Relaxed structures from a DFT study of these cases:
- an O vacancy with added H near the interface of amorphous SiO2 on amorphous InGaZnO4 (model 2)
- an O vacancy near the interface of amorphous SiO2 on amorphous InGaZnO4 (model 2)

They can include metastable forms and reference structures, such as a clean host or a free molecule. Learned potentials proposed many of the starting structures, and made any amorphous part.

A periodic cell (Ga20HIn20O149Si35Zn20, charge +1), relaxed in HSE06:
245
Lattice="11 0 0 0 11 0 0 0 26.7144" pbc="T T T"
In 8.335 5.698 0.049
O 3.533 9.087 0.126
In 10.973 9.061 0.079
Zn 9.01 1.187 0.217
O 6.949 1.432 0.156
O 7.215 3.914 0.548
Zn 10.735 3.535 0.619
O 6.718 6.876 0.746
Zn 5.854 0.097 0.879
O 6.795 9.441 0.913
O 9.731 10.589 1.002
Ga 2.538 10.551 1.084
Zn 2.665 7.6 1.205
O 9.753 7.903 1.374
Zn 2.37 2.588 1.737
O 3.955 6.284 1.699
O 4.22 0.076 1.775
O 9.528 2.44 1.787
O 1.457 9.207 1.799
O 1.005 4.099 2.051
O 9.004 5.362 2.101
O 1.631 0.883 2.156
In 8.485 9.286 2.273
Zn 10.56 0.777 2.433
Zn 10.669 6.596 2.383
In 7.9 3.459 2.6
In 5.725 6.668 2.579
O 1.471 6.874 2.943
O 3.501 3.377 3.032
In 2.798 5.291 3.154
O 6.612 2.093 3.448
Ga 4.555 10.332 3.449
O 7.427 7.668 3.49
Ga 1.623 8.629 3.616
O 8.919 10.861 3.56
O 6.716 5.095 3.721
O 3.517 8.839 3.737
In 0.048 3.641 3.822
O 6.35 10.276 3.754
Ga 8.461 6.004 3.856
Zn 4.809 2.447 4.047
Zn 1.92 0.828 4.216
O 0.188 1.679 4.27
O 9.121 4.053 4.419
O 4.378 6.33 4.379
O 10.053 6.722 4.424
O 3.857 0.674 4.508
Ga 7.372 0.732 4.455
O 0.914 10.038 4.608
Zn 10.104 0.128 5.144
O 1.524 4.666 5.113
Zn 6.875 8.801 5.067
Ga 5.588 5.235 5.305
Ga 3.691 7.788 5.436
O 1.772 7.813 5.543
O 8.655 1.37 5.697
O 4.583 3.722 5.688
O 5.069 9.012 5.966
In 0.227 6.359 6.125
O 8.294 9.575 6.116
O 6.188 1.005 6.244
Ga 2.745 3.679 6.18
O 6.595 6.539 6.202
O 2.453 1.855 6.37
H 7.057 4.054 6.358
In 4.32 0.114 6.52
In 9.132 3.241 6.469
Ga 1.106 9.488 6.454
O 0.023 10.985 6.916
O 9.484 5.292 6.962
O 3.96 6.687 6.974
Zn 6.235 2.766 7.213
O 2.724 9.897 7.246
Zn 7.865 0.417 7.318
Ga 0.941 1.464 7.416
O 10.974 3.031 7.438
Ga 7.819 5.892 7.371
O 10.86 8.35 7.439
Zn 5.549 7.747 7.478
Ga 9.05 8.878 7.598
O 2.706 4.181 7.973
O 8.072 2.342 8.147
O 1.059 6.147 8.144
Ga 2.978 6.103 8.373
O 8.241 7.42 8.375
O 4.451 0.614 8.596
Zn 0.689 4.3 8.713
Zn 3.38 2.489 8.845
O 8.354 10.146 8.793
O 5.393 3.111 8.907
O 7.224 5.211 8.996
O 5.419 8.724 9.049
O 1.683 1.459 9.1
Ga 0.618 7.831 9.228
In 3.561 9.718 9.171
O 2.551 7.754 9.52
O 4.217 5.824 9.769
Ga 8.601 2.712 9.864
Ga 5.662 4.664 9.872
Ga 8.735 6.104 9.88
O 0.453 9.572 10.051
Zn 9.771 10.565 10.085
O 9.953 1.498 10.166
O 10.312 7.062 10.244
In 7 8.922 10.331
In 5.335 1.367 10.388
O 9.347 4.359 10.376
Ga 0.677 1.945 10.533
O 1.054 3.8 10.734
O 3.762 2.671 10.817
O 3.442 10.547 11.048
O 7.318 2.093 11.088
Ga 3.719 7.065 11.154
O 7.854 7.1 11.172
O 6.048 10.614 11.286
O 8.668 9.704 11.548
Ga 2.745 3.881 11.643
O 5.967 4.739 11.686
In 1.542 10.082 11.738
O 5.304 7.868 11.88
Zn 10.516 4.635 11.958
O 0.924 1.094 12.113
O 3.024 5.639 12.213
In 9.64 7.921 12.251
O 2.697 8.229 12.264
In 7.53 0.332 12.508
Zn 6.941 3.377 12.646
In 4.364 9.639 12.745
O 10.78 6.288 12.831
In 6.685 6.388 12.777
Zn 1.456 7.029 13.178
O 0.293 9.046 13.279
O 2.544 3.409 13.402
O 6.174 1.858 13.504
O 10.33 3.429 13.632
O 8.067 4.696 13.575
O 8.164 7.54 13.826
O 2.428 10.454 13.784
O 8.937 0.646 13.863
In 0.937 2.079 13.913
O 5.622 10.494 14.125
In 3.442 5.042 14.265
O 5.258 6.185 14.386
Si 1.121 9.829 14.472
Si 9.166 4.058 14.609
Si 5.608 0.991 14.757
O 0.149 0.043 14.983
O 2.17 6.478 15.066
O 4.147 1.505 15.234
Si 9.507 10.928 15.155
O 8.995 9.424 15.348
Si 8.157 8.058 15.358
O 8.322 2.975 15.465
O 4.019 8.21 15.581
O 1.654 2.454 15.732
Si 5.288 7.208 15.68
O 1.424 8.881 15.731
O 9.857 4.982 15.767
O 6.582 8.13 15.755
O 6.588 1.115 16.049
Si 2.519 7.746 16.036
O 3.885 3.959 16.147
Si 3.171 2.39 16.15
O 9.167 0.72 16.51
Si 7.978 1.805 16.515
O 8.802 7.165 16.514
O 5.093 6.198 16.927
Si 9.394 5.793 17.096
Si 4.664 4.725 17.417
O 2.557 7.506 17.613
O 3.179 1.937 17.682
O 5.935 3.875 17.836
O 8.272 4.995 17.936
O 7.949 2.36 18.026
O 10.551 6.175 18.155
O 0.764 0.78 18.416
Si 7.399 3.783 18.529
O 3.657 4.82 18.644
Si 2.033 1.761 18.802
Si 2.585 7.912 19.179
O 1.417 3.176 19.272
O 9.876 9.781 19.258
O 3 9.447 19.436
Si 10.871 0.047 19.568
Si 10.862 6.55 19.708
O 1.141 7.525 19.757
O 2.905 1.066 19.977
O 3.66 7.04 19.987
O 7.343 3.827 20.133
Si 3.808 5.452 20.137
O 9.95 1.135 20.358
O 9.707 7.434 20.437
O 0.136 5.15 20.493
Si 2.572 10.584 20.517
Si 9.305 8.995 20.602
O 0.976 10.49 20.624
Si 1.27 4 20.657
O 5.263 5.244 20.725
O 2.663 4.749 21.02
O 7.717 9.056 20.965
Si 6.488 4.442 21.365
Si 9.416 0.592 21.796
O 0.995 2.895 21.802
O 9.836 9.981 21.836
O 7.797 0.543 21.906
O 3.21 10.445 21.965
O 7.356 5.469 22.224
Si 7.267 10.018 22.221
O 5.86 3.262 22.264
O 5.677 9.898 22.307
O 10.055 1.523 22.944
Si 4.416 10.611 22.998
Si 0.464 2.288 23.187
O 4.848 1.117 23.366
O 9.604 4.982 23.417
O 8.812 7.393 23.378
Si 8.245 5.873 23.504
Si 5.287 2.637 23.612
O 7.851 9.722 23.715
O 1.388 1.25 24.041
O 3.94 3.376 24.188
O 0.46 3.495 24.247
O 0.919 6.021 24.292
Si 8.87 8.653 24.389
O 3.93 9.919 24.364
Si 10.762 4.908 24.508
O 6.43 2.804 24.763
O 3.203 7.372 24.798
O 7.513 5.619 24.892
O 10.297 9.164 24.864
Si 2.043 6.402 25.387
Si 4.007 8.667 25.36
O 5.58 8.297 25.472
Si 1.201 1.307 25.66
Si 3.451 3.553 25.711
O 8.165 8.153 25.797
O 2.753 4.992 25.911
O 10.209 4.927 26.058
O 10.784 1.862 26.209
O 2.365 2.406 26.27
O 1.526 10.849 26.266
Si 6.334 2.886 26.377
Si 6.747 8.217 26.548
O 1.298 7.177 26.592
O 4.738 3.194 26.676

A periodic cell (Ga20In20O150Si35Zn20), relaxed in r2SCAN:
245
Lattice="11 0 0 0 11 0 0 0 26.7144" pbc="T T T"
In 10.996 9.124 0.003
O 1.326 6.997 0.055
O 3.502 9.134 0.129
Zn 9.034 1.172 0.25
O 7.072 1.514 0.196
In 8.411 5.906 0.154
O 7.294 4.029 0.524
Zn 10.746 3.49 0.561
O 6.692 7.038 0.728
O 6.806 9.638 0.922
O 9.782 10.569 1.008
O 9.748 7.758 1.093
Ga 2.555 10.577 1.115
Zn 2.784 7.69 1.247
Zn 6.086 0.422 1.449
Zn 0.031 6.38 1.665
O 4.228 0.092 1.81
O 3.87 6.265 1.75
O 1.458 9.155 1.785
O 9.577 2.467 1.866
Zn 2.405 2.552 1.876
O 1.056 4.114 1.943
O 1.606 0.856 2.181
O 9.322 5.354 2.159
In 8.524 9.195 2.18
Zn 10.545 0.708 2.509
In 7.812 3.423 2.589
In 5.714 6.602 2.571
O 3.519 3.379 3.149
O 6.548 1.82 3.166
In 2.719 5.278 3.247
O 1.197 6.79 3.167
O 7.533 7.678 3.345
O 6.843 5.091 3.429
Ga 4.491 10.299 3.472
O 8.893 10.771 3.524
In 10.841 3.584 3.584
Ga 1.539 8.576 3.615
O 3.446 8.79 3.717
Ga 8.497 6.021 3.753
O 6.293 10.16 3.765
Zn 4.887 2.504 4.154
Zn 1.889 0.835 4.336
O 0.137 1.658 4.285
O 4.348 6.264 4.403
Ga 7.32 0.63 4.45
O 3.849 0.68 4.515
O 9.03 4.024 4.505
O 0.834 9.957 4.658
Zn 6.944 8.687 5.019
Zn 10.043 0.002 5.149
O 1.282 4.566 5.077
O 9.412 6.71 5.25
Ga 3.722 7.772 5.413
O 8.647 1.317 5.629
O 1.837 7.747 5.63
O 5.426 3.613 5.676
Ga 5.377 5.405 5.747
O 6.694 6.773 5.902
O 5.005 8.991 6.012
In 0.313 6.261 6.126
O 8.301 9.567 6.137
O 6.204 0.888 6.187
O 2.269 1.579 6.349
Ga 1.829 3.385 6.404
In 4.3 0.05 6.505
In 9.306 3.102 6.472
Ga 1.073 9.364 6.491
Ga 8.269 6.124 6.726
O 4.234 6.48 6.948
O 10.841 10.789 7.018
Zn 6.254 2.744 7.214
Zn 7.814 0.324 7.28
O 9.725 5.049 7.304
O 2.597 9.954 7.32
O 0.237 2.916 7.435
Zn 5.782 7.754 7.465
O 10.903 8.224 7.547
Ga 0.92 1.115 7.598
O 6.93 4.861 7.595
Ga 9.113 8.883 7.618
O 3.046 3.911 7.671
O 8.1 2.244 8.054
O 1.319 5.994 8.055
Ga 3.127 5.703 8.203
O 8.253 7.311 8.181
O 4.428 0.562 8.586
Zn 3.399 2.345 8.761
O 8.295 10.048 8.844
Zn 0.023 4.649 8.923
O 5.557 2.885 9.006
O 6.911 5.244 9.024
O 5.401 8.678 9.031
O 1.717 1.256 9.238
In 3.553 9.691 9.185
Ga 0.672 7.637 9.259
Ga 8.623 6.027 9.645
O 2.517 7.855 9.658
Ga 8.486 2.563 9.828
O 4.072 5.702 9.787
O 10.459 6.4 9.872
O 9.938 1.409 10.016
Ga 5.386 4.402 10.025
Zn 9.665 10.512 10.172
O 9.183 4.236 10.291
In 6.916 8.909 10.391
In 5.233 1.289 10.462
Ga 0.608 1.936 10.53
O 0.063 9.112 10.472
O 3.822 2.951 10.709
O 0.917 3.778 10.746
O 7.982 7.09 11.047
Ga 3.649 7.097 11.109
O 3.4 10.621 11.072
O 7.309 2.001 11.159
O 5.955 10.571 11.399
Ga 2.607 3.96 11.592
O 8.548 9.738 11.65
O 5.958 4.723 11.737
In 1.509 10.043 11.75
O 5.317 7.838 11.817
Zn 10.374 4.682 11.887
O 0.811 1.047 12.107
O 2.917 5.702 12.205
In 9.691 8.032 12.193
O 2.742 8.278 12.363
In 7.457 0.319 12.63
Zn 6.993 3.369 12.64
In 6.745 6.403 12.702
O 10.783 6.359 12.677
In 4.358 9.666 12.791
Zn 1.44 7.061 13.212
O 2.568 3.395 13.345
O 0.317 9.039 13.399
O 8.107 4.73 13.535
O 6.139 1.932 13.564
O 10.353 3.479 13.611
O 8.2 7.57 13.774
O 2.423 10.547 13.82
O 8.966 0.748 13.88
In 0.943 2.084 13.883
In 3.468 5.062 14.202
O 5.655 10.544 14.187
O 5.291 6.204 14.344
Si 1.15 9.882 14.537
Si 9.191 4.093 14.592
Si 5.592 1.052 14.813
O 0.159 0.087 15.045
O 2.178 6.5 15.078
Si 9.513 10.995 15.166
O 4.11 1.52 15.265
Si 8.182 8.099 15.304
O 8.962 9.497 15.308
O 8.327 3.032 15.466
Si 5.317 7.22 15.637
O 4.049 8.231 15.556
O 1.631 2.551 15.713
O 6.611 8.146 15.719
O 9.877 5.026 15.753
O 1.488 8.947 15.806
Si 2.555 7.768 16.042
O 6.567 1.209 16.11
Si 3.146 2.459 16.14
O 3.901 4.006 16.132
O 9.152 0.764 16.535
Si 7.984 1.875 16.535
O 8.863 7.237 16.471
O 5.132 6.229 16.907
Si 9.411 5.853 17.071
Si 4.674 4.768 17.409
O 2.626 7.513 17.622
O 3.156 2.026 17.678
O 5.936 3.916 17.869
O 8.257 5.091 17.913
O 7.993 2.45 18.043
O 10.57 6.209 18.144
O 0.747 0.831 18.374
Si 7.415 3.866 18.538
O 3.66 4.874 18.637
Si 2.002 1.826 18.781
Si 2.612 7.945 19.182
O 9.858 9.826 19.218
O 1.371 3.23 19.266
O 3.025 9.486 19.433
Si 10.859 0.09 19.527
Si 10.87 6.597 19.697
O 1.15 7.576 19.741
O 2.878 1.127 19.951
O 3.665 7.071 20.025
O 7.385 3.918 20.148
Si 3.812 5.477 20.145
O 9.954 1.19 20.325
O 9.704 7.48 20.414
O 0.132 5.207 20.508
Si 2.567 10.64 20.49
Si 9.291 9.04 20.569
O 0.969 10.518 20.575
Si 1.252 4.039 20.664
O 5.261 5.25 20.749
O 7.699 9.095 20.925
O 2.661 4.767 21.019
Si 6.499 4.464 21.396
O 7.761 0.596 21.807
Si 9.388 0.643 21.752
O 0.976 2.93 21.807
O 9.823 10.035 21.794
O 3.204 10.549 21.941
Si 7.237 10.073 22.169
O 5.883 3.239 22.252
O 7.328 5.479 22.308
O 5.649 9.895 22.28
O 10.016 1.56 22.921
Si 4.403 10.623 22.996
Si 0.436 2.306 23.188
O 8.741 7.492 23.349
O 4.922 1.09 23.42
O 9.638 5.105 23.427
Si 5.351 2.625 23.631
Si 8.249 5.953 23.552
O 7.861 9.852 23.657
O 1.361 1.251 24.024
O 3.994 3.346 24.208
O 0.417 3.507 24.256
O 3.816 9.889 24.299
O 0.976 6.02 24.369
Si 8.842 8.76 24.356
Si 10.772 4.944 24.536
O 6.514 2.846 24.755
O 10.316 9.207 24.781
O 3.202 7.35 24.927
O 7.588 5.724 24.975
Si 3.986 8.709 25.37
Si 2.095 6.314 25.498
O 5.569 8.431 25.452
Si 1.219 1.282 25.654
Si 3.515 3.474 25.746
O 8.12 8.364 25.77
O 2.809 4.908 25.954
O 10.235 4.958 26.091
O 10.791 1.831 26.203
O 2.419 2.325 26.254
O 1.517 10.813 26.262
Si 6.441 2.947 26.378
Si 6.718 8.416 26.563
O 4.824 3.164 26.694
